Relaxed surfaces of Ga4SnSb2S (I-42m)

Miller indices refer to the conventional cell with roughly a = 6.0 Å, c = 11.9 Å. A slab's termination, or an adsorbate's site, needn't be the most stable one. Unless it was free, the lattice is the bulk crystal's, which may come from another functional.

A (110) slab (12 Ga, 3 S, 6 Sb and 3 Sn atoms), relaxed in r2SCAN+rVV10 with the first 8 atoms held:
24
Lattice="7.2993 0 0 -2.418 6.8871 0 0 0 24.926" pbc="T T F"
Ga 6.141 0.821 11.361
Sb 3.65 0 11.455
Sb -1.209 3.444 11.455
Ga 1.283 4.264 11.549
Sn 0 0 13.565
Ga 2.432 0.978 13.565
S 2.441 3.444 13.565
Ga 4.764 4.268 13.565
Sb 3.511 0.075 6.936
Sb 5.973 3.55 6.936
Ga 0.938 4.509 7.746
Ga 5.727 1.114 7.903
Ga 2.39 0.798 9.246
Ga 4.92 4.367 9.246
S -2.412 6.883 9.324
Sn 2.502 3.4 9.448
Ga 6.109 0.843 15.728
Sb -1.186 3.453 15.697
Ga 1.372 4.201 15.666
Sb 1.231 6.862 15.697
Ga 2.031 1.184 17.389
Ga 4.437 4.579 17.389
S 7.262 0.027 17.648
Sn 2.038 3.729 18.257

A (102) slab (20 Ga, 5 S, 10 Sb and 5 Sn atoms), relaxed in r2SCAN+rVV10:
40
Lattice="5.9691 0 0 0 16.8635 0 0 0 22.9044" pbc="T T F"
Sn 2.887 6.248 6.634
Sb 2.877 2.043 6.909
Sb 2.796 10.712 6.905
Ga 4.06 8.493 7.522
S 3.047 14.725 7.473
Ga 4.241 4.225 7.702
Ga 4.242 12.672 7.788
Ga 4.018 16.781 7.891
Ga 1.577 6.164 8.991
Sb 0.115 8.412 9.205
Ga 1.619 2.185 9.267
S 0.124 4.14 9.306
Ga 1.704 10.531 9.34
Sb 0.144 0.002 9.425
Sn 0.195 12.644 9.497
Ga 1.703 14.759 9.451
Sb 3.073 6.304 11.214
Ga 4.65 4.19 11.281
Ga 4.529 8.505 11.351
Sn 3.072 2.093 11.452
S 3.125 10.525 11.452
Ga 4.529 12.545 11.553
Ga 4.65 16.86 11.624
Sb 3.073 14.746 11.69
Sn 0.195 8.405 13.407
Sb 0.144 4.184 13.48
Ga 1.703 6.291 13.453
S 0.124 0.047 13.598
Ga 1.619 2.001 13.637
Ga 1.704 10.519 13.565
Sb 0.115 12.638 13.699
Ga 1.577 14.886 13.913
Ga 4.018 4.269 15.013
Ga 4.242 8.378 15.116
Ga 4.241 16.825 15.202
S 3.047 6.325 15.431
Ga 4.06 12.557 15.382
Sb 2.877 2.144 15.996
Sb 2.796 10.338 16
Sn 2.887 14.802 16.27

A (110) slab (24 Ga, 6 S, 12 Sb and 6 Sn atoms), relaxed in r2SCAN+rVV10:
48
Lattice="8.4415 0 0 0 11.9104 0 0 0 26.9423" pbc="T T F"
Sb 1.267 2.398 7.436
Sb 2.953 8.353 7.436
Ga 3.703 2.075 8.411
Ga 0.517 8.03 8.411
Sn 0.473 0.198 9.114
Ga 5.241 3.972 9.059
Sn 3.748 6.153 9.114
Ga 7.421 9.927 9.059
Ga 1.611 4.509 9.173
Ga 2.61 10.464 9.173
S 4.451 0.08 9.342
S 8.211 6.035 9.342
Ga 4.305 1.42 11.317
Sb 6.381 3.036 11.291
Ga 8.358 7.375 11.317
Sb 6.282 8.991 11.291
Ga 0.102 1.448 11.421
Sb 2.196 3.093 11.36
Ga 4.118 7.403 11.421
Sb 2.025 9.048 11.36
Sn 4.063 0.004 13.471
S 8.318 0.104 13.471
Ga 2.39 4.609 13.471
Ga 6.373 4.568 13.471
Sn 0.158 5.959 13.471
S 4.344 6.059 13.471
Ga 6.289 10.523 13.471
Ga 1.831 10.564 13.471
Ga 0.102 1.448 15.521
Ga 4.118 7.403 15.521
Ga 4.305 1.42 15.625
Sb 2.196 3.093 15.583
Ga 8.358 7.375 15.625
Sb 2.025 9.048 15.583
Sb 6.381 3.036 15.651
Sb 6.282 8.991 15.651
S 4.451 0.08 17.6
S 8.211 6.035 17.6
Sn 0.473 0.198 17.828
Ga 1.611 4.509 17.769
Sn 3.748 6.153 17.828
Ga 2.61 10.464 17.769
Ga 5.241 3.972 17.883
Ga 7.421 9.927 17.883
Ga 3.703 2.075 18.531
Ga 0.517 8.03 18.531
Sb 1.267 2.398 19.507
Sb 2.953 8.353 19.507

A (101) slab (12 Ga, 3 S, 6 Sb and 3 Sn atoms), relaxed in r2SCAN+rVV10 with the first 10 atoms held:
24
Lattice="5.9691 0 0 -2.9845 6.6612 0 0 0 29.594" pbc="T T F"
Sb 0 6.649 11.781
Ga 1.426 4.557 12.476
S 0 2.65 13.115
Ga 1.426 0.742 13.754
Sb 2.985 5.312 14.449
Ga -1.426 3.279 15.026
Sn 2.985 1.312 15.783
Ga 1.559 6.007 16.541
Sb 0 3.974 17.118
Ga 1.426 1.883 17.813
Ga 3.277 1.072 7.572
S -0.102 5.256 7.9
Ga 1.128 3.548 8.84
Sb -0.106 1.248 8.905
Ga -1.449 5.98 9.688
Sn 3.074 3.97 10.502
Ga 4.618 1.954 11.154
S 5.913 0.008 18.412
Ga -1.642 4.778 19.026
Sb 2.968 2.668 19.856
Ga 4.687 0.572 20.513
Sn -0.249 5.522 21.113
Ga 0.96 3.023 21.59
Sb 0.593 0.528 22.452

A (112) slab (12 Ga, 3 S, 6 Sb and 3 Sn atoms), relaxed in r2SCAN+rVV10 with the first 8 atoms held:
24
Lattice="7.2993 0 0 0 8.4415 0 0 0 22.1451" pbc="T T F"
S 4.859 0 10.584
Sb 1.209 2.11 10.584
Sn 4.859 4.221 10.584
Sb 1.209 6.331 10.584
Ga 2.535 0 11.408
Ga 6.016 2.016 11.404
Ga 6.016 6.425 11.404
Ga 2.426 4.221 11.562
Sb 3.738 2.177 6.82
Sb 3.738 6.265 6.82
S 0.025 4.221 7.323
Sn 7.287 0 7.703
Ga 1.32 2.326 7.843
Ga 1.32 6.116 7.843
Ga 4.622 0 7.965
Ga 4.961 4.221 7.951
Sn 2.157 0 14.101
Sb 6.083 2.361 14.128
S 2.371 4.221 14.051
Sb 6.083 6.081 14.128
Ga 3.533 2.185 14.41
Ga 3.533 6.256 14.41
Ga 6.905 0 14.608
Ga 0.279 4.221 15.741

A (211) slab (48 Ga, 12 S, 24 Sb and 12 Sn atoms), relaxed in r2SCAN+rVV10 with the first 36 atoms held:
96
Lattice="7.2993 0 0 -0.068 33.479 0 0 0 24.4455" pbc="T T F"
Ga 4.742 7.209 10.482
Ga 4.719 18.368 10.482
Ga 4.696 29.528 10.482
S 2.418 7.972 10.793
S 2.395 19.132 10.793
S 2.373 30.291 10.793
Ga 3.701 3.191 11.221
Ga 3.678 14.35 11.221
Ga 3.656 25.51 11.221
Sb 1.209 3.986 11.445
Sb 1.186 15.146 11.445
Sb 1.164 26.305 11.445
Ga 2.41 10.254 11.726
Ga 2.387 21.414 11.726
Ga 2.365 32.574 11.726
Sn 0 0 12.096
Sn -0.023 11.16 12.096
Sn -0.045 22.319 12.096
Ga 1.26 6.45 12.35
Ga 1.238 17.609 12.35
Ga 1.215 28.769 12.35
Sb 6.068 7.174 12.747
Sb 6.045 18.333 12.747
Sb 6.022 29.493 12.747
Ga 7.182 2.425 13.086
Ga 7.16 13.584 13.086
Ga 7.137 24.744 13.086
S 4.859 3.188 13.398
S 4.836 14.347 13.398
S 4.813 25.507 13.398
Ga 6.119 9.566 13.826
Ga 6.096 20.726 13.826
Ga 6.074 31.886 13.826
Sb 3.627 10.361 14.049
Sb 3.604 21.521 14.049
Sb 3.582 32.681 14.049
Sb 0.948 5.465 7.213
Sb 0.894 16.799 7.179
Sb 0.95 28.228 7.167
Ga 2.908 15.381 7.873
Ga 2.859 26.679 7.867
Ga 3.246 4.873 8.043
S 7.28 1.342 8.244
S 7.19 12.791 8.24
Ga 2.17 13.054 8.318
S 7.135 24.068 8.254
Ga 2.098 24.347 8.347
Ga 1.595 33.122 8.538
Sb 5.898 8.768 8.58
Sb 5.856 20 8.606
Sb 5.705 31.086 8.586
Ga 0.976 30.456 8.71
Ga 0.228 3.539 9.028
Ga 0.789 18.715 8.992
Ga -0.033 26.426 9.024
Ga 0.77 7.405 9.086
Ga 7.246 15.073 9.052
Sn 4.824 15.937 9.533
Sn 4.799 27.109 9.544
Sn 5.181 4.673 9.684
Ga 6.229 11.145 9.726
Ga 6.187 22.391 9.726
Ga 5.985 33.379 9.809
Sb 3.612 0.8 10.039
Sb 3.69 11.867 10.108
Sb 3.63 23.061 10.09
Ga 4.919 5.404 14.503
Ga 4.898 16.584 14.512
Ga 4.884 27.746 14.522
Sn 2.368 6.279 14.755
Sn 2.354 17.469 14.751
Sn 2.335 28.623 14.75
Ga 3.963 1.654 15.041
Ga 3.947 12.838 15.04
Ga 3.933 23.998 15.043
Ga 1.897 8.815 15.231
Ga 1.879 19.993 15.25
Sb 1.391 2.332 15.301
Sb 1.375 13.505 15.294
Sb 1.364 24.679 15.293
Ga 1.864 31.136 15.273
Ga 0.633 15.892 15.945
Ga 0.64 4.703 15.95
S 7.165 9.635 15.967
S 7.144 20.801 15.971
Ga 0.629 27.057 15.973
S 7.113 31.96 15.991
Ga 6.867 0.802 16.406
Ga 6.857 11.983 16.403
Ga 6.848 23.156 16.404
Sb 5.621 4.895 17.021
Sb 5.612 16.031 17.026
Sb 5.599 27.192 17.035
Sn 4.833 2.084 17.539
Sn 4.813 13.228 17.549
Sn 4.799 24.389 17.552
